Relaxed structures: Pm-3m CoGa(110) on I4mm BaSrTi2O6(100) [perovskite (110)]

4 cells of CoGa(110) on 1 of BaSrTi2O6(100), with [001] along [010]; the film is strained by −1.2% and −1.7% in the plane and +1.2% along its normal. The learned potential PET-MAD placed the film on the substrate, for up to three pairs of terminations. DFT then relaxed up to 6 Å on each side of the interface, with the rest of the substrate held and the rest of the film rigid, and the same atoms of each slab alone.

The interface (7 Ba, 24 Co, 24 Ga, 42 O, 7 Sr and 14 Ti atoms), relaxed in r2SCAN+rVV10:
118
Lattice="5.5771 0 0 0 7.928 0 0 0 44.8" pbc="T T F"
O 1.207 2.054 6.768
O 4.337 5.779 6.767
Ba 5.574 7.88 7.69
O 2.77 7.865 7.812
Ti 2.512 1.963 7.928
O 2.804 3.895 7.927
Sr 5.548 3.917 7.939
Ti 3.041 5.895 7.936
O 4.341 1.905 9.143
O 1.213 5.858 9.122
O 1.497 1.866 9.417
O 4.062 5.955 9.423
O 5.566 3.871 10.649
Ti 0.052 5.98 10.65
Ti 5.515 1.982 10.652
Ba 2.774 3.931 10.693
O 0.016 7.843 10.66
Sr 2.796 7.917 10.685
O 1.398 1.908 12.055
O 4.179 1.908 12.055
O 1.391 5.872 12.063
O 4.186 5.872 12.063
Ti 2.788 1.984 13.453
O 2.788 3.88 13.453
Sr 0 3.954 13.453
Ti 2.788 5.948 13.453
O 2.788 7.844 13.453
Ba 0 7.895 13.453
O 1.391 5.872 14.844
O 4.186 5.872 14.844
O 1.398 1.908 14.851
O 4.179 1.908 14.851
Ti 0 1.984 16.242
O 0 3.88 16.242
Ba 2.788 3.931 16.242
Ti 0 5.948 16.242
O 0 7.844 16.242
Sr 2.788 7.918 16.242
O 1.398 1.908 17.633
O 4.179 1.908 17.633
O 1.391 5.872 17.64
O 4.186 5.872 17.64
Ti 2.788 1.984 19.03
O 2.788 3.88 19.03
Sr 0 3.954 19.03
Ti 2.788 5.948 19.03
O 2.788 7.844 19.03
Ba 0 7.895 19.03
O 4.196 1.917 20.389
O 1.374 5.865 20.383
O 1.423 1.889 20.478
O 4.162 5.89 20.471
Ti 0.039 1.984 21.817
O 0.003 3.876 21.806
Ba 2.795 3.925 21.798
Ti 5.54 5.957 21.821
O 5.571 7.843 21.833
Sr 2.783 7.904 21.801
O 4.066 1.884 23.086
O 1.517 5.915 23.084
O 1.232 1.947 23.342
O 4.355 5.835 23.349
Ti 2.626 5.893 24.549
Ti 2.957 1.951 24.551
Sr 0.011 3.914 24.563
O 2.783 3.897 24.567
O 2.794 7.859 24.559
Ba 0 7.878 24.661
O 4.306 1.998 25.742
O 1.274 5.815 25.737
Co 4.191 1.906 27.63
Ga 2.781 3.891 27.575
Co 1.375 5.878 27.627
Ga 2.783 7.857 27.575
Co 1.41 1.912 27.82
Ga 5.57 3.893 27.765
Co 4.153 5.87 27.82
Ga 5.569 7.854 27.811
Ga 2.793 1.911 29.717
Ga 5.567 1.912 29.734
Ga 2.769 5.872 29.717
Ga 5.572 5.871 29.733
Co 1.398 3.905 29.805
Co 4.163 3.878 29.805
Co 1.403 7.842 29.812
Co 4.159 7.869 29.812
Co 1.388 1.909 31.78
Co 4.175 1.909 31.788
Ga 2.781 3.891 31.796
Ga 5.569 3.891 31.788
Co 1.386 5.873 31.788
Co 4.173 5.873 31.78
Ga 2.781 7.855 31.801
Ga 5.569 7.855 31.79
Ga 2.78 1.909 33.822
Ga 5.569 1.909 33.822
Co 1.387 3.891 33.799
Co 4.175 3.891 33.799
Ga 2.78 5.873 33.822
Ga 5.569 5.873 33.822
Co 1.387 7.855 33.799
Co 4.175 7.855 33.799
Co 1.386 1.907 35.797
Co 4.175 1.907 35.797
Ga 2.78 3.89 35.836
Ga 5.569 3.89 35.836
Co 1.386 5.871 35.797
Co 4.175 5.871 35.797
Ga 2.78 7.854 35.836
Ga 5.569 7.854 35.836
Co 1.386 3.891 37.739
Co 4.175 3.891 37.739
Co 1.386 7.855 37.739
Co 4.175 7.855 37.739
Ga 2.779 1.91 38.052
Ga 5.568 1.91 38.052
Ga 2.779 5.874 38.052
Ga 5.568 5.874 38.052

The strained slab of Pm-3m CoGa(110) alone (24 Co and 24 Ga atoms), relaxed in r2SCAN+rVV10:
48
Lattice="5.5771 0 0 0 7.928 0 0 0 24" pbc="T T F"
Ga 2.776 3.89 6.753
Ga 5.564 3.89 6.753
Ga 2.776 7.854 6.753
Ga 5.564 7.854 6.753
Co 1.382 1.907 7.066
Co 4.171 1.907 7.066
Co 1.382 5.871 7.066
Co 4.171 5.871 7.066
Ga 2.776 1.905 8.971
Ga 5.565 1.905 8.971
Co 1.382 3.887 9.006
Co 4.171 3.887 9.006
Ga 2.776 5.869 8.971
Ga 5.565 5.869 8.971
Co 1.382 7.851 9.006
Co 4.171 7.851 9.006
Co 1.383 1.907 11.007
Co 4.171 1.907 11.007
Ga 2.777 3.889 10.98
Ga 5.565 3.889 10.98
Co 1.383 5.871 11.007
Co 4.171 5.871 11.007
Ga 2.777 7.853 10.98
Ga 5.565 7.853 10.98
Ga 2.777 1.907 13.017
Ga 5.565 1.907 13.017
Co 1.383 3.889 12.994
Co 4.172 3.889 12.994
Ga 2.777 5.871 13.017
Ga 5.565 5.871 13.017
Co 1.383 7.853 12.994
Co 4.172 7.853 12.994
Co 1.383 1.905 14.992
Co 4.171 1.905 14.992
Ga 2.776 3.888 15.031
Ga 5.565 3.888 15.031
Co 1.383 5.869 14.992
Co 4.171 5.869 14.992
Ga 2.776 7.852 15.031
Ga 5.565 7.852 15.031
Co 1.383 3.889 16.934
Co 4.171 3.889 16.934
Co 1.383 7.853 16.934
Co 4.171 7.853 16.934
Ga 2.776 1.908 17.247
Ga 5.564 1.908 17.247
Ga 2.776 5.872 17.247
Ga 5.564 5.872 17.247
